Relaxed structures: Pm-3m ScF3(110) on R3c BiFeO3(11-20)

2 cells of ScF3(110) on 1 of BiFeO3(11-20), with [1-10] along [1-10-1]; the film is strained by −1.8% and −2.5% in the plane and +1.9% along its normal. The learned potential PET-MAD placed the film on the substrate, for up to three pairs of terminations. DFT then relaxed up to 6 Å on each side of the interface, with the rest of the substrate held and the rest of the film rigid, and the same atoms of each slab alone.

The interface (14 Bi, 42 F, 14 Fe, 42 O and 14 Sc atoms), relaxed in r2SCAN+rVV10:
126
Lattice="5.5861 0 0 0.056 7.88 0 0 0 53.76" pbc="T T F"
O 1.236 6.651 7.064
O 1.953 2.045 7.42
Bi 2.511 0.028 8.064
O 0.556 4.12 8.067
Bi 2.807 3.88 8.318
Fe 0.474 5.918 8.556
Fe 0.45 2.299 8.68
O 0.591 0.458 8.991
O 2.131 5.901 9.563
O 4.46 2.699 9.66
O 1.821 2.822 9.987
O 4.902 6.094 10.001
O 3.373 0.312 10.825
Fe 3.128 6.19 11.148
Bi 0.006 0.077 11.206
Fe 3.163 2.195 11.187
Bi 5.613 4.102 11.286
O 3.432 4.306 11.604
O 4.884 2.174 12.309
O 1.757 6.551 12.471
O 4.549 6.59 12.671
O 2.11 2.106 12.818
O 0.609 4.245 13.558
Bi 2.832 0.027 13.942
Fe 0.333 2.194 13.942
Bi 2.86 3.967 13.942
Fe 0.361 6.134 13.942
O 0.581 0.304 14.326
O 2.138 6.046 15.066
O 4.521 2.65 15.213
O 1.728 2.65 15.45
O 4.931 6.046 15.597
O 3.374 0.304 16.337
Bi 0.039 0.027 16.721
Fe 3.126 2.194 16.721
Bi 0.067 3.967 16.721
Fe 3.154 6.134 16.721
O 3.402 4.245 17.105
O 4.903 2.106 17.845
O 1.756 6.59 17.992
O 4.549 6.59 18.229
O 2.11 2.106 18.376
O 0.609 4.245 19.116
Bi 2.832 0.027 19.5
Fe 0.333 2.194 19.5
Bi 2.86 3.967 19.5
Fe 0.361 6.134 19.5
O 0.581 0.304 19.884
O 2.138 6.046 20.624
O 4.516 2.62 20.766
O 1.725 2.646 20.983
O 4.935 6.055 21.151
O 3.384 0.295 21.918
Fe 3.121 2.197 22.248
Fe 3.186 6.101 22.232
Bi 0.022 0.03 22.291
Bi 0.051 3.933 22.303
O 3.384 4.224 22.614
O 4.879 2.121 23.434
O 1.791 6.551 23.518
O 2.056 2.066 23.846
O 4.549 6.551 23.772
O 0.582 4.258 24.636
Bi 2.755 0.021 24.916
Bi 2.715 4.011 25.027
Fe 0.361 2.122 25.092
Fe 0.332 6.183 25.094
O 0.584 0.257 25.258
O 2.069 5.997 26.136
F 4.393 2.253 26.348
O 1.731 2.632 26.423
F 4.69 6.138 26.629
F 2.844 0.252 27.646
Sc 2.98 2.241 27.913
Sc 3.051 6.135 27.907
F 3.419 4.19 28.039
F 1.538 6.025 29.211
F 4.455 1.931 29.287
F 1.66 2.294 29.389
F 4.333 6.452 29.434
F 0.056 4.164 30.66
F 0.401 0.217 30.797
Sc 0.192 2.182 30.76
Sc 0.219 6.141 30.753
F 1.593 2.185 32.202
F 4.386 2.185 32.202
F 1.621 6.125 32.202
F 4.414 6.125 32.202
F 2.976 0.215 33.654
Sc 2.99 2.185 33.654
F 3.004 4.155 33.654
Sc 3.018 6.125 33.654
F 1.593 2.185 35.106
F 4.386 2.185 35.106
F 1.621 6.125 35.106
F 4.414 6.125 35.106
F 0.183 0.215 36.558
Sc 0.197 2.185 36.558
F 0.211 4.155 36.558
Sc 0.225 6.125 36.558
F 1.593 2.185 38.011
F 4.386 2.185 38.011
F 1.621 6.125 38.011
F 4.414 6.125 38.011
F 2.976 0.215 39.463
Sc 2.99 2.185 39.463
F 3.004 4.155 39.463
Sc 3.018 6.125 39.463
F 1.593 2.185 40.915
F 4.386 2.185 40.915
F 1.621 6.125 40.915
F 4.414 6.125 40.915
F 0.147 0.214 42.346
F 0.175 4.154 42.346
Sc 0.205 2.184 42.36
Sc 0.233 6.124 42.36
F 4.312 2.191 43.763
F 4.34 6.131 43.763
F 1.478 2.185 43.88
F 1.506 6.125 43.88
Sc 3.04 2.183 45.251
Sc 3.068 6.123 45.251
F 2.6 0.215 45.394
F 2.628 4.155 45.394
F 4.108 2.176 46.743
F 4.136 6.116 46.743

The strained slab of Pm-3m ScF3(110) alone (42 F and 14 Sc atoms), relaxed in r2SCAN+rVV10:
56
Lattice="5.5861 0 0 0.056 7.88 0 0 0 33.6" pbc="T T F"
F 4.183 2.151 6.69
F 4.201 6.133 6.682
F 2.621 4.155 7.949
F 2.567 0.216 7.97
Sc 3.023 2.181 8.107
Sc 3.05 6.125 8.106
F 1.464 2.204 9.479
F 1.489 6.105 9.476
F 4.281 2.187 9.616
F 4.308 6.135 9.614
F 0.151 0.216 11.004
Sc 0.19 2.187 11
F 0.158 4.157 11.018
Sc 0.218 6.125 11
F 1.582 2.185 12.447
F 4.375 2.185 12.447
F 1.61 6.125 12.447
F 4.403 6.125 12.447
F 2.964 0.215 13.899
Sc 2.978 2.185 13.899
F 2.992 4.155 13.899
Sc 3.006 6.125 13.899
F 1.582 2.185 15.352
F 4.375 2.185 15.352
F 1.61 6.125 15.352
F 4.403 6.125 15.352
F 0.171 0.215 16.804
Sc 0.185 2.185 16.804
F 0.199 4.155 16.804
Sc 0.213 6.125 16.804
F 1.582 2.185 18.256
F 4.375 2.185 18.256
F 1.61 6.125 18.256
F 4.403 6.125 18.256
F 2.964 0.215 19.708
Sc 2.978 2.185 19.708
F 2.992 4.155 19.708
Sc 3.006 6.125 19.708
F 1.582 2.185 21.161
F 4.375 2.185 21.161
F 1.61 6.125 21.161
F 4.403 6.125 21.161
F 0.135 0.214 22.592
Sc 0.193 2.184 22.605
F 0.163 4.154 22.592
Sc 0.221 6.124 22.605
F 4.301 2.191 24.009
F 4.328 6.131 24.009
F 1.466 2.185 24.125
F 1.494 6.125 24.125
Sc 3.028 2.183 25.496
Sc 3.056 6.123 25.496
F 2.588 0.216 25.639
F 2.616 4.156 25.639
F 4.096 2.177 26.988
F 4.125 6.117 26.988

The interface (14 Bi, 42 F, 14 Fe, 42 O and 14 Sc atoms), relaxed in r2SCAN+rVV10:
126
Lattice="5.5861 0 0 0.056 7.88 0 0 0 53.76" pbc="T T F"
O 1.522 2.334 7.158
O 3.666 6.381 7.317
O 0.535 4.787 7.633
Bi 2.455 4.112 8.005
Fe 5.257 6.23 8.219
Bi 2.62 0.006 8.448
O 0.269 0.144 8.439
Fe 0.297 2.053 8.445
O 4.515 2.692 9.483
O 2.014 6.145 9.582
O 1.663 2.656 9.808
O 4.798 6.052 10.047
O 3.372 0.372 10.685
Fe 3.112 2.246 11.036
Bi 0.065 3.957 11.063
Fe 3.115 6.069 11.09
Bi 0.062 7.845 11.102
O 3.373 4.194 11.452
O 4.91 2.113 12.183
O 1.757 6.564 12.385
O 4.549 6.59 12.566
O 2.11 2.106 12.713
O 0.609 4.245 13.454
Bi 2.832 0.027 13.837
Fe 0.333 2.194 13.837
Bi 2.86 3.967 13.837
Fe 0.361 6.134 13.837
O 0.581 0.304 14.221
O 2.138 6.046 14.962
O 4.521 2.65 15.108
O 1.728 2.65 15.346
O 4.931 6.046 15.492
O 3.374 0.304 16.233
Bi 0.039 0.027 16.616
Fe 3.126 2.194 16.616
Bi 0.067 3.967 16.616
Fe 3.154 6.134 16.616
O 3.402 4.245 17
O 4.903 2.106 17.741
O 1.756 6.59 17.887
O 4.549 6.59 18.125
O 2.11 2.106 18.271
O 0.609 4.245 19.012
Bi 2.832 0.027 19.396
Fe 0.333 2.194 19.396
Bi 2.86 3.967 19.396
Fe 0.361 6.134 19.396
O 0.581 0.304 19.779
O 2.138 6.046 20.52
O 4.493 2.71 20.619
O 1.74 2.651 20.927
O 4.875 5.978 20.984
O 3.417 0.291 21.777
Bi 0.092 4.013 22.063
Bi 0.043 0.032 22.238
Fe 3.154 2.172 22.177
Fe 3.193 6.111 22.176
O 3.446 4.196 22.698
O 4.987 2.085 23.074
O 1.925 6.438 23.59
O 4.588 6.535 23.568
O 2.261 2.084 23.922
O 0.602 4.151 24.495
Fe 0.253 2.191 24.77
Fe 0.344 6.035 24.803
O 0.515 0.321 24.854
Bi 2.925 3.874 24.958
Bi 2.66 7.808 25.182
O 4.44 2.528 26.017
F 4.455 5.943 26.24
O 1.551 6.272 26.333
F 1.555 2.324 26.497
F 5.236 0.355 27.695
Sc 5.48 2.353 27.778
Sc 0.163 6.277 27.831
F 0.326 4.294 27.998
F 3.976 2.544 29.054
F 4.191 6.124 29.158
F 1.235 2.057 29.307
F 1.421 6.653 29.298
F 3.046 0.396 30.639
Sc 2.736 2.347 30.628
F 2.603 4.333 30.575
Sc 2.85 6.304 30.647
F 1.389 2.368 32.085
F 4.182 2.368 32.085
F 1.417 6.308 32.085
F 4.21 6.308 32.085
F 5.565 0.398 33.537
Sc 5.579 2.368 33.537
F 5.593 4.338 33.537
Sc 5.607 6.308 33.537
F 1.389 2.368 34.989
F 4.182 2.368 34.989
F 1.417 6.308 34.989
F 4.21 6.308 34.989
F 2.772 0.398 36.442
Sc 2.786 2.368 36.442
F 2.8 4.338 36.442
Sc 2.814 6.308 36.442
F 1.389 2.368 37.894
F 4.182 2.368 37.894
F 1.417 6.308 37.894
F 4.21 6.308 37.894
F 5.565 0.398 39.346
Sc 5.579 2.368 39.346
F 5.593 4.338 39.346
Sc 5.607 6.308 39.346
F 1.389 2.368 40.798
F 4.182 2.368 40.798
F 1.417 6.308 40.798
F 4.21 6.308 40.798
F 2.736 0.397 42.23
Sc 2.794 2.366 42.243
F 2.764 4.337 42.23
Sc 2.822 6.306 42.243
F 1.315 2.373 43.647
F 1.343 6.313 43.647
F 4.067 2.368 43.763
F 4.095 6.308 43.763
Sc 0.043 2.366 45.134
Sc 0.071 6.306 45.134
F 5.189 0.398 45.277
F 5.217 4.338 45.277
F 1.111 2.359 46.626
F 1.139 6.299 46.626

The interface (14 Bi, 42 F, 14 Fe, 42 O and 14 Sc atoms), relaxed in r2SCAN+rVV10:
126
Lattice="5.5861 0 0 0.056 7.88 0 0 0 53.76" pbc="T T F"
O 4.912 6.392 7.129
O 4.063 2.025 7.299
O 0.681 3.94 7.773
Bi 3.659 0.005 8.013
Bi 2.898 3.822 8.245
Fe 0.043 2.312 8.441
Fe 0.363 5.732 8.445
O 0.051 0.487 8.784
O 2.006 5.811 9.376
O 1.801 2.571 9.66
O 4.423 2.894 9.776
O 4.821 5.988 9.989
O 3.378 0.286 10.671
Fe 3.048 6.154 11.003
Bi 5.575 0.065 11.111
Fe 3.067 2.179 11.069
Bi 5.564 4.093 11.245
O 3.353 4.306 11.571
O 4.871 2.115 12.253
O 1.758 6.572 12.37
O 4.549 6.59 12.597
O 2.11 2.106 12.743
O 0.609 4.245 13.484
Bi 2.832 0.027 13.868
Fe 0.333 2.194 13.868
Bi 2.86 3.967 13.868
Fe 0.361 6.134 13.868
O 0.581 0.304 14.252
O 2.138 6.046 14.992
O 4.521 2.65 15.139
O 1.728 2.65 15.376
O 4.931 6.046 15.523
O 3.374 0.304 16.263
Bi 0.039 0.027 16.647
Fe 3.126 2.194 16.647
Bi 0.067 3.967 16.647
Fe 3.154 6.134 16.647
O 3.402 4.245 17.031
O 4.903 2.106 17.771
O 1.756 6.59 17.918
O 4.549 6.59 18.155
O 2.11 2.106 18.302
O 0.609 4.245 19.042
Bi 2.832 0.027 19.426
Fe 0.333 2.194 19.426
Bi 2.86 3.967 19.426
Fe 0.361 6.134 19.426
O 0.581 0.304 19.81
O 2.138 6.046 20.55
O 4.506 2.672 20.687
O 1.732 2.661 20.936
O 4.914 6.003 21.047
O 3.381 0.289 21.817
Bi 0.057 0 22.234
Fe 3.151 2.173 22.161
Bi 0.082 3.957 22.237
Fe 3.178 6.123 22.184
O 3.41 4.212 22.67
O 4.92 2.05 23.249
O 1.832 6.446 23.572
O 4.573 6.595 23.58
O 2.114 2.084 23.845
O 0.459 4.177 24.614
Bi 2.682 0.109 24.864
Bi 2.753 4.005 24.865
Fe 0.09 2.161 25.049
Fe 0.086 6.146 25.09
O 0.534 0.275 25.194
O 4.084 2.394 26.023
O 4.197 5.996 26.174
F 1.498 2.556 26.543
F 1.583 5.936 26.457
F 2.842 0.255 27.489
Sc 3.142 2.221 27.811
Sc 3.162 6.138 27.83
F 3.075 4.175 28.106
F 4.649 2.031 29.093
F 4.582 6.363 29.2
F 1.825 2.054 29.347
F 1.765 6.312 29.302
F 0.266 4.186 30.519
Sc 0.335 2.203 30.674
Sc 0.35 6.172 30.684
F 0.253 0.252 30.834
F 1.715 2.221 32.123
F 4.508 2.221 32.123
F 1.743 6.161 32.123
F 4.536 6.161 32.123
F 3.098 0.251 33.575
Sc 3.112 2.221 33.575
F 3.126 4.191 33.575
Sc 3.14 6.161 33.575
F 1.715 2.221 35.027
F 4.508 2.221 35.027
F 1.743 6.161 35.027
F 4.536 6.161 35.027
F 0.305 0.251 36.479
Sc 0.319 2.221 36.479
F 0.333 4.191 36.479
Sc 0.347 6.161 36.479
F 1.715 2.221 37.932
F 4.508 2.221 37.932
F 1.743 6.161 37.932
F 4.536 6.161 37.932
F 3.098 0.251 39.384
Sc 3.112 2.221 39.384
F 3.126 4.191 39.384
Sc 3.14 6.161 39.384
F 1.715 2.221 40.836
F 4.508 2.221 40.836
F 1.743 6.161 40.836
F 4.536 6.161 40.836
F 0.341 0.252 42.267
Sc 0.31 2.222 42.281
F 0.369 4.192 42.267
Sc 0.339 6.162 42.281
F 1.789 2.215 43.684
F 1.817 6.155 43.684
F 4.623 2.221 43.801
F 4.651 6.161 43.801
Sc 3.062 2.223 45.172
Sc 3.09 6.163 45.172
F 3.474 0.25 45.314
F 3.502 4.19 45.314
F 1.993 2.229 46.664
F 2.021 6.169 46.664
